Relaxed point defects in MoW2Cl6 (Cmce)

Each is one defect in a periodic cell, named by the atoms that it adds and removes. Nearby atoms may have rearranged, and its site needn't be the most stable one. Unless it was free, the lattice is the bulk crystal's, which may come from another functional.

One interstitial H atom (Cl48HMo8W16, charge -1), loosely relaxed in r2SCAN+rVV10:
73
Lattice="0 11.2854 0 0 0 11.3007 13.9305 0 0" pbc="T T T"
Cl 2.733 5.64 0.014
Cl 11.207 5.632 0.014
Mo 5.107 5.675 0.04
Mo 8.832 5.664 0.029
Mo 12.106 11.248 0.028
Mo 1.958 11.254 0.019
Cl 9.691 11.28 0.1
Cl 4.343 0.039 0.307
W 0.051 1.608 0.733
W 6.978 7.329 0.792
Cl 1.773 8.881 0.836
Cl 5.222 3.334 0.928
Cl 8.71 3.318 0.914
Cl 12.241 8.888 0.897
Cl 0.021 3.969 1.635
W 0.058 10.483 1.64
W 6.974 4.917 1.691
Cl 7.016 9.642 1.725
Cl 12.254 0.849 2.366
Cl 8.725 6.549 2.375
Cl 5.237 6.559 2.385
Cl 1.675 0.893 2.453
Cl 1.779 6.468 3.285
Cl 12.221 6.531 3.293
Cl 5.261 0.932 3.352
Cl 8.734 0.907 3.365
Cl 7.011 4.007 4.018
W 0.006 4.853 3.963
Cl 0.085 9.575 3.999
W 6.98 10.563 4.046
Cl 1.718 3.225 4.732
Cl 12.153 3.297 4.724
Cl 5.217 8.979 4.805
Cl 8.707 8.956 4.829
W 6.991 1.686 4.949
W 0.056 7.256 4.885
Cl 2.746 0.057 5.642
Cl 4.285 5.533 5.619
Mo 1.884 5.552 5.619
Mo 12.09 5.637 5.631
Cl 9.69 5.671 5.647
Mo 5.111 0.044 5.688
Mo 8.837 0.015 5.71
Cl 11.213 11.269 5.695
W 13.915 3.94 6.37
Cl 1.853 7.849 6.493
Cl 12.255 7.969 6.532
W 6.955 9.661 6.455
Cl 5.24 2.384 6.575
Cl 8.735 2.363 6.595
Cl 13.83 1.657 7.274
W 0.04 6.341 7.292
W 6.967 0.782 7.358
Cl 6.938 7.326 7.351
Cl 1.751 4.663 7.964
Cl 12.186 4.733 7.968
Cl 5.202 10.446 8.038
Cl 8.692 10.419 8.057
Cl 1.035 10.112 8.261
Cl 5.22 4.792 8.994
Cl 8.698 4.786 8.982
Cl 12.056 10.371 9.034
W 0.003 0.669 9.605
Cl 13.905 7.193 9.633
Cl 6.954 1.685 9.688
W 6.964 6.428 9.683
H 2.506 10.679 9.896
Cl 1.772 2.274 10.355
Cl 12.225 2.307 10.415
Cl 8.72 8.012 10.45
Cl 5.227 8.027 10.466
W 0.012 9.581 10.493
W 6.962 4.015 10.584

One interstitial H atom (Cl48HMo8W16, atomic moments summing to 0.9 μB), loosely relaxed in r2SCAN+rVV10:
73
Lattice="0 11.2854 0 0 0 11.3007 13.9305 0 0" pbc="T T T"
Mo 5.122 5.615 0.035
Mo 12.114 11.248 0.049
Mo 1.941 0.024 0.068
Cl 2.738 5.576 0.06
Cl 9.732 11.214 0.098
W 0.01 1.661 0.758
W 6.976 7.292 0.765
Cl 5.274 3.275 0.922
Cl 8.766 3.305 0.881
Cl 12.316 8.894 0.907
Cl 1.801 8.942 1.056
Cl 13.867 3.995 1.657
W 7.013 4.883 1.671
Cl 6.965 9.621 1.672
W 0.058 10.556 1.696
Cl 8.745 6.54 2.337
Cl 12.231 0.886 2.38
Cl 1.712 0.991 2.423
Cl 5.264 6.504 2.378
Cl 5.279 0.914 3.299
Cl 8.751 0.861 3.327
Cl 1.756 6.483 3.286
Cl 12.207 6.604 3.338
Cl 7.08 3.984 4.004
W 13.901 4.904 3.996
Cl 0.082 9.658 4.025
W 6.984 10.53 4.003
Cl 1.658 3.25 4.761
Cl 12.104 3.381 4.788
Cl 8.696 8.915 4.787
Cl 5.208 8.959 4.76
W 7.014 1.655 4.91
W 0.071 7.313 4.903
Mo 5.121 0.025 5.641
Cl 2.745 0.078 5.561
Cl 4.271 5.51 5.579
Mo 1.884 5.585 5.623
Mo 12.09 5.728 5.684
Cl 9.705 5.776 5.728
Cl 11.227 11.224 5.674
Mo 8.843 11.255 5.672
W 13.893 4.013 6.41
W 6.949 9.624 6.412
Cl 5.266 2.361 6.536
Cl 1.892 7.907 6.489
Cl 8.757 2.316 6.561
Cl 12.31 8.059 6.572
W 6.979 0.746 7.318
Cl 13.698 1.733 7.347
W 0.08 6.413 7.312
Cl 6.886 7.295 7.327
Cl 1.766 4.704 7.971
Cl 12.212 4.852 8.032
Cl 5.198 10.422 7.985
Cl 8.694 10.367 8.015
Cl 1.191 10.356 8.242
Cl 8.705 4.765 8.949
Cl 5.224 4.728 8.99
Cl 12.147 10.316 9.064
W 13.916 0.717 9.633
Cl 7.014 1.645 9.655
W 6.956 6.386 9.657
Cl 0.144 7.275 9.667
H 1.898 10.006 10.252
Cl 1.744 2.312 10.383
Cl 12.177 2.303 10.444
Cl 5.202 7.961 10.448
Cl 8.695 7.992 10.406
W 0.083 9.603 10.533
W 6.993 3.976 10.563
Cl 4.299 0.023 11.284
Mo 8.846 5.653 11.292
Cl 11.233 5.686 11.271

One interstitial H atom (Cl96HMo16W32, charge +1), relaxed in r2SCAN+rVV10:
145
Lattice="0 11.2854 -11.3007 0 11.2854 11.3007 13.9305 11.2854 0" pbc="T T T"
Cl 5.163 14.611 -10.36
W 0.042 10.553 -9.659
W 6.942 16.195 -9.615
Cl 1.797 12.194 -8.999
Cl 12.23 23.466 -8.969
Cl 5.211 17.842 -8.94
Cl 8.695 17.822 -8.949
Cl 0.019 9.652 -7.355
Cl 6.967 15.28 -7.293
Cl 5.208 20.21 -6.567
Cl 1.742 14.583 -6.536
Cl 8.702 20.221 -6.549
Cl 12.179 25.868 -6.534
W 0.01 7.311 -6.417
W 6.99 12.943 -6.379
Cl 2.739 11.283 -5.679
Mo 1.857 16.93 -5.651
Cl 9.692 16.936 -5.658
Mo 12.076 16.941 -5.662
Cl 11.183 22.573 -5.659
Mo 5.126 11.281 -5.636
Cl 4.242 16.93 -5.649
Mo 8.802 22.558 -5.647
W 6.946 20.885 -4.922
W 13.927 26.559 -4.895
Cl 1.753 8.001 -4.782
Cl 12.195 19.289 -4.785
Cl 5.237 13.624 -4.75
Cl 8.73 13.629 -4.744
W 0.007 6.411 -4.006
W 6.983 12.034 -3.974
Cl 6.968 18.567 -3.997
W 6.918 23.286 -4.003
Cl 13.927 24.234 -3.996
W 13.927 28.971 -3.995
Cl 1.748 4.77 -3.313
Cl 5.235 10.4 -3.296
Cl 8.725 10.394 -3.283
Cl 1.737 16.051 -3.304
Cl 12.198 16.055 -3.315
Cl 5.175 21.626 -3.336
Cl 8.667 21.665 -3.305
Cl 12.191 27.335 -3.298
Cl 1.738 10.408 -2.35
Cl 12.185 21.695 -2.356
Cl 5.243 16.027 -2.34
Cl 8.727 16.022 -2.341
W 6.991 17.659 -1.657
Cl 0.007 18.622 -1.655
Cl 13.929 18.594 -1.678
W 13.928 23.332 -1.662
Cl 6.987 12.924 -1.642
Cl 6.773 24.179 -1.614
Cl 1.779 2.358 -0.91
Cl 5.208 7.996 -0.874
Cl 8.7 7.973 -0.884
Cl 1.744 13.637 -0.888
Cl 12.203 13.633 -0.895
Cl 8.74 19.248 -0.884
Cl 5.245 19.259 -0.89
Cl 12.184 24.928 -0.893
W 0.033 20.93 -0.768
W 13.923 20.922 -0.76
W 6.983 15.252 -0.747
H 5.179 23.3 -0.728
W 6.916 26.563 -0.714
Cl 2.694 5.651 0.014
Mo 5.075 5.667 0.025
Mo 1.856 11.291 -0.003
Cl 4.245 11.288 0
Cl 9.728 11.272 0.011
Mo 12.095 11.293 -0.007
Mo 5.125 16.914 0.003
Mo 8.85 16.903 0.004
Cl 11.236 16.896 0.003
Cl 2.738 16.951 0
Mo 1.877 22.604 -0.032
Cl 9.661 22.608 -0.038
Mo 12.061 22.583 -0.011
Mo 8.801 28.206 0.015
Cl 11.182 28.22 0.004
Cl 4.475 22.488 0.074
W 0.023 1.677 0.735
W 13.926 24.235 0.747
W 6.955 7.312 0.761
W 6.995 18.563 0.755
Cl 1.737 8.946 0.879
Cl 5.23 14.575 0.886
Cl 8.729 14.562 0.892
Cl 12.171 20.236 0.872
Cl 1.816 20.274 0.858
Cl 8.667 25.863 0.904
Cl 12.238 31.525 0.879
Cl 6.981 9.643 1.645
W 13.92 21.824 1.649
Cl 0.001 3.97 1.651
Cl 0.002 15.282 1.657
W 6.983 16.156 1.661
Cl 7.031 20.89 1.687
Cl 1.732 12.175 2.343
Cl 5.248 17.805 2.349
Cl 12.18 23.464 2.337
Cl 8.727 17.788 2.352
Cl 1.732 6.526 3.303
Cl 5.213 12.16 3.294
Cl 8.695 12.172 3.315
Cl 1.752 17.825 3.292
Cl 12.182 17.807 3.307
Cl 5.252 23.461 3.319
Cl 8.733 23.459 3.331
Cl 12.196 29.112 3.294
W 6.956 10.524 3.977
Cl 6.964 15.249 3.996
W 0.008 16.186 3.983
W 13.924 16.174 3.996
Cl 13.92 20.907 3.981
W 6.996 21.816 4.017
Cl 1.752 14.593 4.76
Cl 5.247 20.222 4.775
Cl 8.736 20.222 4.793
Cl 12.194 25.88 4.759
W 6.94 12.927 4.899
W 13.922 18.585 4.897
Cl 2.695 11.268 5.635
Mo 5.077 11.259 5.623
Mo 1.871 16.94 5.64
Cl 4.256 16.93 5.653
Cl 9.677 16.909 5.672
Mo 12.063 16.927 5.655
Mo 8.851 22.569 5.677
Cl 11.236 22.577 5.683
W 0.007 15.286 6.393
W 6.985 20.91 6.423
Cl 1.742 7.992 6.533
Cl 5.179 13.604 6.53
Cl 12.177 19.273 6.538
Cl 8.662 13.604 6.576
Cl 6.964 18.577 7.336
Cl 13.929 24.233 7.322
Cl 1.777 10.429 8.943
Cl 5.186 16.045 8.981
Cl 8.658 15.998 8.983
Cl 12.217 21.692 8.955
W 0.015 12.055 9.625
W 6.94 17.677 9.66
